Relaxed surfaces of InSb (F-43m)

Miller indices refer to the conventional cell with roughly a = 6.5 Å. A slab's termination, or an adsorbate's site, needn't be the most stable one. Unless it was free, the lattice is the bulk crystal's, which may come from another functional.

A (110) slab (7 In and 7 Sb atoms), relaxed in r2SCAN+rVV10:
14
Lattice="4.6112 0 0 0 6.5212 0 0 0 28.1735" pbc="T T F"
Sb 2.306 1.758 6.873
In 0 0.392 7.715
In 2.306 3.125 9.365
Sb 0 4.767 9.511
Sb 2.306 1.557 11.75
In 0 6.436 11.804
In 2.306 3.158 14.087
Sb 0 4.791 14.087
Sb 2.306 1.557 16.423
In 0 6.436 16.369
Sb 0 4.767 18.662
In 2.306 3.125 18.808
In 0 0.392 20.458
Sb 2.306 1.758 21.3

A (311) slab (16 In and 16 Sb atoms), relaxed in r2SCAN+rVV10 with the first 12 atoms held:
32
Lattice="7.9868 0 0 2.6623 8.8297 0 0 0 28.595" pbc="T T F"
Sb 6.656 2.809 11.594
Sb 7.987 7.224 11.594
In 5.325 0.803 13.069
In 6.656 5.218 13.069
Sb 2.662 1.605 13.56
Sb 3.993 6.02 13.56
In 2.662 4.014 15.035
In 3.993 8.428 15.035
Sb 6.656 0.401 15.526
Sb 7.987 4.816 15.526
In 6.656 2.809 17.001
In 7.987 7.224 17.001
Sb 5.067 0.859 7.378
Sb 6.364 5.3 7.386
In 8.563 3.693 7.837
In 7.781 0.946 7.885
In 5.311 3.19 9.029
In 6.842 7.564 9.001
Sb 2.685 4.048 9.676
Sb 4.127 8.382 9.671
In 1.354 1.999 11.11
In 2.652 6.466 11.098
Sb 5.335 8.081 17.449
Sb 3.977 3.576 17.62
In 4.307 6.019 19.033
In 2.716 1.498 19.152
Sb 9.545 6.772 19.372
Sb 7.938 2.419 19.568
In 6.133 0.41 20.438
In 7.592 5.094 20.439
Sb 5.474 6.46 21.63
Sb 3.627 0.404 21.661

A (100) slab (10 In and 10 Sb atoms), relaxed in r2SCAN+rVV10:
20
Lattice="6.5212 0 0 0 6.5212 0 0 0 30.6429" pbc="T T F"
In 0 0 8.572
Sb 1.904 1.9 8.674
Sb 4.617 4.621 8.674
In 3.261 0 10.411
In 0 3.261 10.401
Sb 4.914 1.614 12.062
Sb 1.608 4.907 12.062
In 0 0 13.725
In 3.261 3.261 13.655
Sb 1.658 1.63 15.321
Sb 4.863 4.891 15.321
In 0 3.261 16.918
In 3.261 0 16.988
Sb 4.914 1.647 18.581
Sb 1.608 4.875 18.581
In 0 0 20.242
In 3.261 3.261 20.232
Sb 1.904 1.361 21.969
Sb 4.617 5.16 21.969
In 0 3.261 22.071

A (210) slab (22 In and 22 Sb atoms), relaxed in r2SCAN+rVV10:
44
Lattice="6.5212 0 0 0 14.5818 0 0 0 30.38" pbc="T T F"
Sb 5.625 2.932 7.445
Sb 4.85 12.502 8.296
Sb 1.239 4.689 8.427
In 6.239 0.394 8.563
In 1.823 7.759 8.57
In 3.442 3.075 9.367
In 6.178 10.407 9.67
Sb 4.808 7.889 9.789
Sb 1.948 0.769 10.195
In 3.442 13.024 10.727
In 0.028 5.779 10.806
Sb 1.764 10.859 11.504
Sb 4.915 3.685 11.71
In 3.429 8.626 12.163
In 0.141 1.507 12.286
Sb 1.689 6.553 12.985
Sb 5.014 13.857 12.95
In 0.112 11.672 13.675
In 3.294 4.408 13.875
Sb 4.987 9.464 14.363
Sb 1.727 2.171 14.527
In 3.421 0 15.19
In 0.076 7.291 15.19
Sb 1.727 12.411 15.853
Sb 4.987 5.118 16.017
In 3.294 10.174 16.505
In 0.112 2.91 16.705
Sb 5.014 0.725 17.43
Sb 1.689 8.028 17.395
In 0.141 13.075 18.094
In 3.429 5.956 18.217
Sb 4.915 10.897 18.67
Sb 1.764 3.723 18.876
In 0.028 8.803 19.573
In 3.442 1.558 19.653
Sb 1.948 13.813 20.185
Sb 4.808 6.692 20.591
In 6.178 4.175 20.71
In 3.442 11.507 21.013
In 1.823 6.823 21.81
In 6.239 14.188 21.817
Sb 1.239 9.893 21.953
Sb 4.85 2.079 22.084
Sb 5.625 11.65 22.935
